Relaxed crystal structures

CdGaSbS (Pmm2), relaxed in r2SCAN:
{"group": "Pmm2", "cell": {"a": 4.289, "b": 4.275, "c": 5.965}, "sites": [["Ga", "1a", 0, 0, 0], ["Sb", "1c", 0.5, 0, 0.2423], ["Cd", "1d", 0.5, 0.5, 0.5328], ["S", "1b", 0, 0.5, 0.7833]]}
